Relaxed structures: Fd-3m C(110) on F-43m NbFeSb(110)

3 cells of C(110) on 1 of NbFeSb(110), with [1-1-2] along [1-10]; the film is strained by −4.1% and −4.1% in the plane and +0.5% along its normal. The learned potential PET-MAD placed the film on the substrate, for up to three pairs of terminations. DFT then relaxed up to 6 Å on each side of the interface, with the rest of the substrate held and the rest of the film rigid, and the same atoms of each slab alone.

The strained slab of Fd-3m C(110) alone (C66H6), relaxed in r2SCAN+rVV10:
72
Lattice="4.1792 0 0 0 5.9102 0 0 0 26.88" pbc="T T F"
C 3.274 0.572 6.742
C 0.364 1.151 6.731
C 0.487 2.542 6.743
C 1.756 3.122 6.731
C 1.878 4.513 6.742
C 3.15 5.093 6.73
C 1.139 0.603 7.856
C 2.494 1.122 7.857
C 2.531 2.574 7.856
C 3.887 3.094 7.857
C 3.925 4.543 7.855
C 1.1 5.063 7.857
C 1.819 3.078 9.15
C 3.212 5.048 9.149
C 3.208 0.618 9.151
C 0.425 1.108 9.15
C 0.421 2.589 9.151
C 1.814 4.558 9.151
C 1.117 0.619 10.416
C 2.515 1.108 10.416
C 2.51 2.589 10.416
C 3.908 3.078 10.416
C 3.903 4.559 10.416
C 1.122 5.048 10.416
C 3.207 0.619 11.681
C 0.426 1.108 11.681
C 0.421 2.589 11.681
C 1.819 3.078 11.681
C 1.814 4.559 11.681
C 3.212 5.048 11.681
C 1.117 0.619 12.945
C 2.515 1.108 12.945
C 2.51 2.589 12.945
C 3.908 3.078 12.945
C 3.903 4.559 12.945
C 1.122 5.048 12.945
C 3.207 0.619 14.209
C 0.426 1.108 14.209
C 0.421 2.589 14.209
C 1.819 3.078 14.209
C 1.814 4.559 14.209
C 3.212 5.048 14.209
C 1.117 0.619 15.474
C 2.515 1.108 15.474
C 2.51 2.589 15.474
C 3.908 3.078 15.474
C 3.903 4.559 15.474
C 1.122 5.048 15.474
C 3.207 0.619 16.736
C 0.426 1.108 16.736
C 0.421 2.589 16.736
C 1.819 3.078 16.736
C 1.814 4.559 16.736
C 3.212 5.048 16.736
C 1.118 0.619 17.999
C 2.516 1.108 17.999
C 2.511 2.589 17.999
C 3.909 3.078 17.999
C 3.904 4.559 17.999
C 1.123 5.048 17.999
C 3.214 0.615 19.248
C 0.42 1.113 19.248
C 0.428 2.585 19.248
C 1.813 3.083 19.248
C 1.821 4.555 19.248
C 3.206 5.053 19.248
H 0.922 0.762 20.146
H 2.718 0.969 20.147
H 2.315 2.732 20.146
H 4.111 2.939 20.147
H 3.708 4.702 20.146
H 1.325 4.91 20.147
